Relaxed structures from a DFT study of In on Si's site at the coherent twin boundary on (111) in SiC (F-43m)

They can include metastable forms and reference structures, such as a clean host or a free molecule. Learned potentials proposed many of the starting structures, and made any amorphous part.

A guest at one site (C168InSi167, charge -1), relaxed in r2SCAN:
336
Lattice="9.2414 -5.3355 0 0 10.671 0 0 0 35.2273" pbc="T T T"
C 7.677 -2.653 1.837
C 4.645 2.682 1.837
C 1.54 7.976 1.837
C 0.002 0.002 1.871
C 3.078 0.002 1.872
C 6.155 0.007 1.87
C 9.239 -0.007 1.87
C 1.54 2.666 1.872
C 7.709 2.67 1.87
C 3.083 5.328 1.87
C 6.167 5.342 1.87
C 4.613 8.006 1.87
Si 6.154 -3.549 2.502
Si 9.209 -3.538 2.489
Si 4.614 -0.885 2.507
Si 7.691 -0.886 2.502
Si 3.113 1.798 2.489
Si 6.168 1.787 2.503
Si 1.54 4.439 2.507
Si 4.631 4.449 2.502
Si 7.708 4.451 2.507
Si 0.003 7.105 2.502
Si 3.077 7.105 2.503
Si 1.54 9.745 2.489
C 9.05 -3.446 4.311
C 3.272 1.89 4.311
C 1.54 9.562 4.311
C 4.611 -0.883 4.392
C 7.674 -0.863 4.39
C 9.233 1.743 4.39
C 6.196 1.79 4.39
C 1.54 4.436 4.392
C 4.648 4.472 4.39
C 7.71 4.452 4.392
C 3.089 7.078 4.39
C 6.125 7.126 4.39
Si 7.669 -4.425 5.006
Si 6.149 -1.771 5.016
Si 9.207 -1.761 5.006
In 1.54 0.89 5.022
Si 4.652 0.911 5.006
Si 7.701 0.89 5.016
Si 3.114 3.575 5.006
Si 6.173 3.565 5.016
Si 1.54 6.212 5.016
Si 4.621 6.226 5.016
Si 0.002 8.855 5.006
Si 3.078 8.855 5.006
C 7.702 -4.445 6.91
C 3.079 -1.777 6.91
C 6.159 -1.777 6.912
C 4.619 0.891 6.91
C 7.701 0.89 6.911
C 0 3.556 6.91
C 3.08 3.556 6.91
C 6.162 3.559 6.912
C 1.54 6.224 6.912
C 4.62 6.226 6.911
C 0.001 8.894 6.91
C 1.54 0.89 7.153
Si 4.617 -2.666 7.538
Si 7.703 -2.668 7.539
Si 6.158 0.003 7.538
Si 9.24 -0.002 7.538
Si 4.619 2.668 7.539
Si 7.704 2.669 7.538
Si 3.081 5.333 7.538
Si 6.163 5.339 7.538
Si 1.54 8.006 7.539
Si 3.084 -0.001 7.581
Si 1.54 2.673 7.581
Si 9.237 5.334 7.581
C 4.622 -2.669 9.44
C 7.703 -2.668 9.444
C 6.163 0 9.44
C 9.24 0.004 9.44
C 4.618 2.667 9.444
C 7.699 2.667 9.44
C 3.081 5.339 9.44
C 6.158 5.336 9.44
C 1.54 8.007 9.444
C 3.101 -0.011 9.476
C 1.54 2.693 9.476
C 9.22 5.324 9.476
Si 3.085 -1.782 10.072
Si 6.162 -1.778 10.059
Si 9.24 -1.771 10.072
Si 1.54 0.89 10.056
Si 4.626 0.888 10.072
Si 7.701 0.89 10.059
Si 3.081 3.564 10.072
Si 6.159 3.557 10.059
Si 9.236 3.554 10.072
Si 1.54 6.227 10.059
Si 4.62 6.226 10.059
Si 7.695 6.224 10.072
C 7.696 -4.443 11.964
C 6.159 -1.777 11.955
C 9.236 -1.775 11.964
C 1.54 0.89 11.957
C 4.625 0.893 11.964
C 7.701 0.89 11.955
C 3.084 3.56 11.964
C 6.162 3.559 11.955
C 1.54 6.224 11.955
C 4.62 6.226 11.955
C -0.001 8.888 11.964
C 3.08 8.888 11.964
Si 6.158 -3.555 12.58
Si 1.54 -0.889 12.579
Si 4.62 -0.888 12.58
Si 7.698 -0.887 12.58
Si -0.001 1.779 12.579
Si 3.08 1.779 12.579
Si 6.163 1.781 12.58
Si 1.54 4.447 12.58
Si 4.623 4.448 12.58
Si 7.701 4.447 12.58
Si 0 7.112 12.58
Si 3.08 7.112 12.58
C 6.159 -3.555 14.473
C 1.54 -0.889 14.472
C 4.62 -0.889 14.472
C 7.699 -0.888 14.473
C -0.001 1.779 14.472
C 3.08 1.779 14.472
C 6.162 1.78 14.473
C 1.54 4.447 14.472
C 4.622 4.448 14.473
C 7.701 4.447 14.472
C 0 7.113 14.473
C 3.08 7.113 14.473
Si 4.619 -2.667 15.094
Si 7.7 -2.667 15.093
Si 0 0.001 15.094
Si 3.08 0.001 15.094
Si 6.16 0.001 15.094
Si 1.54 2.668 15.094
Si 4.621 2.669 15.093
Si 7.702 2.668 15.094
Si -0.001 5.335 15.094
Si 3.08 5.335 15.094
Si 6.161 5.337 15.094
Si 1.54 8.003 15.093
C 4.62 -2.667 16.985
C 7.701 -2.667 16.985
C 0 0 16.985
C 3.08 0 16.985
C 6.16 0.001 16.985
C 1.54 2.668 16.985
C 4.621 2.668 16.985
C 7.701 2.668 16.985
C 0 5.335 16.985
C 3.08 5.335 16.985
C 6.161 5.336 16.985
C 1.54 8.003 16.985
Si 7.701 -4.446 17.608
Si 3.08 -1.778 17.608
Si 6.16 -1.778 17.608
Si 1.54 0.89 17.608
Si 4.62 0.89 17.608
Si 7.701 0.89 17.608
Si 0 3.557 17.608
Si 3.08 3.557 17.608
Si 6.161 3.557 17.608
Si 1.54 6.225 17.608
Si 4.62 6.225 17.608
Si 0 8.893 17.608
C 7.701 -4.446 19.497
C 3.08 -1.778 19.497
C 6.161 -1.778 19.497
C 1.54 0.889 19.497
C 4.62 0.89 19.497
C 7.701 0.889 19.497
C 0 3.557 19.497
C 3.08 3.557 19.497
C 6.161 3.557 19.497
C 1.54 6.225 19.497
C 4.621 6.225 19.497
C 0 8.893 19.497
Si 6.161 -3.557 20.122
Si 1.54 -0.889 20.122
Si 4.621 -0.889 20.122
Si 7.701 -0.889 20.122
Si 0 1.779 20.122
Si 3.08 1.779 20.122
Si 6.161 1.779 20.122
Si 1.54 4.446 20.122
Si 4.621 4.446 20.122
Si 7.701 4.446 20.122
Si 0 7.114 20.122
Si 3.08 7.114 20.122
C 6.161 -3.557 22.01
C 1.54 -0.889 22.01
C 4.621 -0.889 22.009
C 7.701 -0.889 22.01
C 0 1.779 22.01
C 3.08 1.779 22.01
C 6.161 1.779 22.01
C 1.54 4.446 22.009
C 4.621 4.446 22.01
C 7.701 4.446 22.009
C 0 7.114 22.01
C 3.081 7.114 22.01
Si 4.621 -2.668 22.636
Si 7.701 -2.668 22.636
Si 0 0 22.636
Si 3.081 0 22.636
Si 6.161 0 22.636
Si 1.54 2.668 22.636
Si 4.621 2.668 22.636
Si 7.701 2.668 22.636
Si 0 5.336 22.636
Si 3.081 5.336 22.636
Si 6.161 5.336 22.636
Si 1.54 8.003 22.636
C 4.621 -2.668 24.521
C 7.701 -2.668 24.521
C 0 0 24.521
C 3.081 0 24.521
C 6.161 0 24.521
C 1.541 2.668 24.521
C 4.621 2.668 24.521
C 7.701 2.668 24.521
C 0 5.335 24.521
C 3.081 5.335 24.521
C 6.161 5.335 24.521
C 1.541 8.003 24.521
Si 7.701 -4.446 25.154
Si 3.081 -1.779 25.154
Si 6.161 -1.779 25.154
Si 1.541 0.889 25.154
Si 4.621 0.889 25.154
Si 7.701 0.889 25.154
Si 0 3.557 25.154
Si 3.081 3.557 25.154
Si 6.161 3.557 25.154
Si 1.541 6.225 25.154
Si 4.621 6.225 25.154
Si 0 8.892 25.154
C 7.702 -4.446 27.043
C 3.081 -1.779 27.043
C 6.161 -1.779 27.043
C 1.541 0.889 27.042
C 4.621 0.889 27.043
C 7.702 0.889 27.043
C 0 3.557 27.043
C 3.081 3.557 27.043
C 6.161 3.557 27.043
C 1.541 6.225 27.043
C 4.621 6.225 27.043
C 0 8.892 27.043
Si 4.621 -2.668 27.672
Si 7.702 -2.668 27.672
Si 0.001 0 27.671
Si 3.081 0 27.671
Si 6.161 0 27.672
Si 1.541 2.667 27.671
Si 4.621 2.668 27.672
Si 7.702 2.668 27.672
Si 0 5.335 27.672
Si 3.081 5.335 27.672
Si 6.161 5.336 27.672
Si 1.541 8.003 27.672
C 4.621 -2.668 29.553
C 7.701 -2.668 29.554
C 0.001 0 29.552
C 3.08 0 29.552
C 6.161 0 29.553
C 1.541 2.667 29.552
C 4.621 2.668 29.554
C 7.702 2.668 29.553
C 0 5.335 29.553
C 3.081 5.335 29.553
C 6.161 5.336 29.553
C 1.541 8.003 29.554
Si 6.161 -3.557 30.186
Si 1.541 -0.889 30.186
Si 4.62 -0.889 30.184
Si 7.701 -0.889 30.186
Si 0.001 1.778 30.186
Si 3.081 1.778 30.186
Si 6.162 1.779 30.186
Si 1.541 4.445 30.184
Si 4.621 4.447 30.186
Si 7.703 4.447 30.184
Si 0 7.114 30.186
Si 3.081 7.114 30.186
C 6.161 -3.556 32.067
C 1.541 -0.889 32.066
C 4.619 -0.888 32.062
C 7.701 -0.889 32.067
C 0.001 1.779 32.066
C 3.08 1.779 32.066
C 6.162 1.779 32.067
C 1.541 4.444 32.062
C 4.622 4.447 32.067
C 7.704 4.448 32.062
C 0 7.114 32.067
C 3.081 7.114 32.067
Si 7.702 -4.446 32.699
Si 3.081 -1.778 32.699
Si 6.157 -1.776 32.696
Si 1.541 0.89 32.702
Si 4.62 0.889 32.699
Si 7.702 0.89 32.702
Si 0.001 3.557 32.699
Si 3.08 3.557 32.699
Si 6.165 3.56 32.696
Si 1.541 6.22 32.696
Si 4.621 6.225 32.702
Si 0.001 8.893 32.699
C 7.702 -4.444 34.578
C 3.079 -1.778 34.578
C 6.152 -1.773 34.571
C 1.54 0.89 34.581
C 4.62 0.891 34.578
C 7.701 0.89 34.583
C -0.001 3.556 34.578
C 3.082 3.556 34.578
C 6.17 3.563 34.571
C 1.54 6.215 34.571
C 4.621 6.225 34.583
C 0.002 8.893 34.578
Si 4.617 -2.665 35.216
Si 7.69 -2.661 35.202
Si 0.001 0.001 35.219
Si 3.08 0.001 35.219
Si 6.157 0.003 35.216
Si 1.54 2.667 35.219
Si 4.632 2.675 35.202
Si 7.705 2.67 35.216
Si 0 5.331 35.216
Si 3.081 5.331 35.216
Si 6.165 5.339 35.216
Si 1.54 7.991 35.202

A guest at one site (C168InSi167, charge -1), relaxed in r2SCAN:
336
Lattice="9.2414 -5.3355 0 0 10.671 0 0 0 35.2273" pbc="T T T"
C 4.621 -2.667 1.87
C 7.703 -2.668 1.87
C 0.001 0 1.872
C 3.081 0 1.872
C 6.162 0 1.872
C 1.541 2.667 1.872
C 4.621 2.667 1.872
C 7.701 2.667 1.87
C 0.001 5.335 1.87
C 3.081 5.335 1.872
C 6.161 5.335 1.87
C 1.541 8.004 1.87
Si 6.162 -3.557 2.5
Si 1.541 -0.889 2.504
Si 4.622 -0.889 2.504
Si 7.703 -0.89 2.503
Si 0.001 1.778 2.504
Si 3.081 1.778 2.505
Si 6.162 1.778 2.504
Si 1.541 4.446 2.504
Si 4.621 4.446 2.504
Si 7.701 4.446 2.503
Si 0.001 7.114 2.5
Si 3.081 7.115 2.503
C 6.162 -3.557 4.377
C 1.541 -0.889 4.384
C 4.622 -0.889 4.384
C 7.703 -0.89 4.383
C 0.001 1.778 4.384
C 3.081 1.778 4.386
C 6.162 1.778 4.384
C 1.541 4.446 4.384
C 4.621 4.446 4.384
C 7.701 4.445 4.383
C 0.001 7.114 4.377
C 3.081 7.115 4.383
Si 7.699 -4.446 5.014
Si 3.081 -1.778 5.019
Si 6.162 -1.781 5.014
Si 1.541 0.889 5.02
Si 4.622 0.889 5.02
Si 7.704 0.89 5.014
Si 0.001 3.557 5.019
Si 3.081 3.557 5.02
Si 6.161 3.557 5.019
Si 1.539 6.227 5.014
Si 4.623 6.227 5.014
Si 0 8.89 5.014
C 3.081 -1.778 6.897
C 6.164 -1.784 6.889
C 1.538 0.888 6.898
C 4.624 0.888 6.898
C 7.707 0.889 6.889
C 0.002 3.556 6.897
C 3.081 3.56 6.898
C 6.161 3.556 6.897
C 9.239 3.552 6.889
C 1.538 6.229 6.889
C 4.624 6.229 6.889
C 7.696 6.225 6.889
Si 4.623 -2.665 7.536
Si 7.703 -2.671 7.536
Si 3.081 0.001 7.542
Si 6.173 -0.007 7.524
Si 1.541 2.667 7.542
Si 4.621 2.667 7.542
Si 7.7 2.665 7.536
Si 0.004 5.335 7.536
Si 3.081 5.348 7.524
Si 6.158 5.335 7.536
Si 9.231 5.329 7.524
Si 1.539 8.006 7.536
C 4.625 -2.66 9.423
C 7.707 -2.675 9.423
C 3.081 0.003 9.426
C 6.186 -0.015 9.392
C 1.543 2.666 9.426
C 4.619 2.666 9.426
C 7.696 2.661 9.423
C 0.009 5.334 9.423
C 6.153 5.334 9.423
C 9.217 5.321 9.392
C 3.081 5.364 9.392
C 1.537 8.011 9.423
Si 1.508 0.87 10.042
Si 4.654 0.87 10.042
Si 3.081 3.594 10.042
Si 3.081 -1.771 10.059
Si 6.172 -1.781 10.056
Si 7.709 0.881 10.056
Si 0.007 3.553 10.059
Si 6.155 3.553 10.059
Si 9.231 3.554 10.056
Si 1.544 6.235 10.056
Si 4.618 6.235 10.056
Si 7.694 6.217 10.056
C 3.081 -1.768 11.943
C 6.188 -1.804 11.943
C 1.35 0.779 11.864
C 4.812 0.779 11.864
C 7.737 0.878 11.943
C 9.215 3.532 11.943
C 0.009 3.552 11.943
C 6.152 3.552 11.943
C 3.081 3.777 11.864
C 7.666 6.214 11.943
C 1.532 6.261 11.943
C 4.63 6.261 11.943
Si 6.161 -3.557 12.57
Si 9.211 -3.578 12.559
Si 4.654 -0.906 12.559
Si 7.713 -0.896 12.569
In 3.081 1.778 12.579
Si 6.192 1.758 12.559
Si 7.69 4.439 12.569
Si 1.543 4.483 12.559
Si 4.619 4.483 12.559
Si 0 7.114 12.57
Si 3.081 7.127 12.569
Si 1.507 9.765 12.559
C 6.161 -3.557 14.467
C 1.541 -0.888 14.464
C 4.62 -0.888 14.464
C 7.703 -0.89 14.464
C 0.002 1.778 14.464
C 6.16 1.778 14.464
C 1.541 4.445 14.464
C 4.62 4.445 14.464
C 7.7 4.445 14.464
C 0 7.114 14.467
C 3.081 7.115 14.464
C 3.081 1.778 14.708
Si 4.62 -2.665 15.088
Si 7.704 -2.669 15.088
Si 0.002 0.001 15.085
Si 3.081 -0.003 15.131
Si 6.159 0.001 15.085
Si 1.538 2.669 15.131
Si 4.623 2.669 15.131
Si 7.699 2.667 15.088
Si 0.002 5.334 15.088
Si 3.081 5.333 15.085
Si 6.159 5.334 15.088
Si 1.541 8.006 15.088
C 7.699 -2.666 16.986
C 0.002 0.001 16.984
C 3.081 -0.024 17.023
C 6.16 0.001 16.984
C 9.239 0 16.986
C 1.52 2.679 17.023
C 4.641 2.679 17.023
C 7.703 2.67 16.986
C 3.081 5.334 16.984
C 6.164 5.336 16.986
C 1.542 8 16.986
C 4.62 8 16.986
Si 7.703 -4.444 17.605
Si 6.159 -1.778 17.605
Si 9.233 -1.773 17.624
Si 1.541 0.889 17.617
Si 4.621 0.889 17.617
Si 7.7 0.891 17.605
Si 3.081 3.557 17.617
Si 6.17 3.562 17.624
Si 1.54 6.222 17.605
Si 4.622 6.222 17.605
Si 0.003 8.893 17.605
Si 3.081 8.882 17.624
C 7.703 -4.445 19.502
C 6.159 -1.778 19.502
C 9.234 -1.774 19.515
C 1.539 0.888 19.511
C 4.622 0.888 19.511
C 7.7 0.89 19.502
C 3.081 3.558 19.511
C 6.169 3.561 19.515
C 1.54 6.223 19.502
C 4.621 6.223 19.502
C 0.002 8.893 19.502
C 3.081 8.883 19.515
Si 6.161 -3.557 20.122
Si 4.62 -0.891 20.128
Si 7.697 -0.887 20.129
Si -0.001 1.78 20.128
Si 3.081 1.778 20.128
Si 6.162 1.78 20.128
Si 1.538 4.446 20.128
Si 4.623 4.446 20.128
Si 7.706 4.449 20.129
Si 0 7.114 20.122
Si 3.081 7.109 20.129
Si 1.541 9.78 20.128
C 6.161 -3.557 22.016
C 1.541 -0.89 22.02
C 4.621 -0.89 22.02
C 7.699 -0.888 22.021
C 0 1.779 22.02
C 3.081 1.778 22.02
C 6.162 1.779 22.02
C 1.54 4.446 22.02
C 4.622 4.446 22.02
C 7.704 4.448 22.021
C 0 7.114 22.016
C 3.081 7.11 22.021
Si 7.701 -2.667 22.64
Si 0.002 0 22.642
Si 3.081 -0.001 22.641
Si 6.16 0 22.642
Si 1.54 2.668 22.641
Si 4.621 2.668 22.641
Si 7.702 2.668 22.64
Si -0.001 5.336 22.64
Si 3.081 5.334 22.642
Si 6.162 5.336 22.64
Si 1.541 8.002 22.64
Si 4.621 8.002 22.64
C 4.621 -2.669 24.53
C 7.701 -2.668 24.53
C 0.001 0 24.532
C 3.081 0 24.531
C 6.161 0 24.532
C 1.541 2.667 24.531
C 4.621 2.667 24.531
C 7.702 2.668 24.53
C 0 5.335 24.53
C 3.081 5.334 24.532
C 6.162 5.335 24.53
C 1.541 8.002 24.53
Si 7.702 -4.446 25.159
Si 3.081 -1.779 25.158
Si 6.161 -1.779 25.159
Si 1.541 0.889 25.159
Si 4.621 0.889 25.159
Si 7.702 0.889 25.159
Si 0 3.557 25.158
Si 3.081 3.556 25.159
Si 6.162 3.557 25.158
Si 1.541 6.224 25.159
Si 4.621 6.224 25.159
Si 0.001 8.892 25.159
C 7.702 -4.447 27.052
C 3.081 -1.779 27.052
C 6.162 -1.779 27.052
C 1.541 0.889 27.053
C 4.621 0.889 27.053
C 7.702 0.889 27.052
C 0.001 3.557 27.052
C 3.081 3.556 27.053
C 6.162 3.557 27.052
C 1.541 6.224 27.052
C 4.622 6.224 27.052
C 0.001 8.892 27.052
Si 4.622 -2.668 27.676
Si 7.702 -2.668 27.676
Si 0.001 0 27.676
Si 3.081 0 27.676
Si 6.162 0 27.676
Si 1.541 2.667 27.676
Si 4.622 2.667 27.676
Si 7.702 2.667 27.676
Si 0.001 5.335 27.676
Si 3.081 5.335 27.676
Si 6.162 5.335 27.676
Si 1.541 8.003 27.676
C 4.622 -2.668 29.562
C 7.702 -2.668 29.562
C 0.001 0 29.562
C 3.081 0 29.562
C 6.162 0 29.562
C 1.541 2.667 29.562
C 4.622 2.667 29.562
C 7.702 2.667 29.562
C 0.001 5.335 29.562
C 3.081 5.335 29.562
C 6.162 5.335 29.562
C 1.541 8.003 29.562
Si 6.162 -3.557 30.189
Si 1.541 -0.89 30.189
Si 4.622 -0.89 30.189
Si 7.702 -0.89 30.189
Si 0.001 1.778 30.189
Si 3.081 1.778 30.189
Si 6.162 1.778 30.189
Si 1.541 4.446 30.189
Si 4.622 4.446 30.189
Si 7.702 4.446 30.189
Si 0.001 7.114 30.189
Si 3.081 7.114 30.189
C 6.162 -3.557 32.074
C 1.541 -0.89 32.074
C 4.622 -0.89 32.074
C 7.702 -0.89 32.074
C 0.001 1.778 32.074
C 3.081 1.778 32.075
C 6.162 1.778 32.074
C 1.541 4.446 32.074
C 4.622 4.446 32.074
C 7.702 4.446 32.074
C 0.001 7.114 32.074
C 3.081 7.114 32.074
Si 7.702 -4.447 32.703
Si 3.081 -1.779 32.703
Si 6.162 -1.779 32.703
Si 1.541 0.889 32.703
Si 4.622 0.889 32.703
Si 7.702 0.889 32.703
Si 0.001 3.557 32.703
Si 3.081 3.557 32.703
Si 6.162 3.557 32.703
Si 1.541 6.224 32.703
Si 4.622 6.224 32.703
Si 0.001 8.892 32.703
C 7.702 -4.447 34.586
C 3.081 -1.778 34.586
C 6.162 -1.779 34.586
C 1.541 0.889 34.587
C 4.622 0.889 34.587
C 7.702 0.889 34.586
C 0.001 3.556 34.586
C 3.081 3.557 34.587
C 6.162 3.556 34.586
C 1.541 6.225 34.586
C 4.622 6.225 34.586
C 0.001 8.892 34.586
Si 4.621 -2.668 35.216
Si 7.703 -2.668 35.216
Si 0.001 0 35.217
Si 3.081 0 35.217
Si 6.162 0 35.217
Si 1.541 2.667 35.217
Si 4.622 2.667 35.217
Si 7.702 2.667 35.216
Si 0.001 5.335 35.216
Si 3.081 5.335 35.217
Si 6.162 5.335 35.216
Si 1.541 8.003 35.216
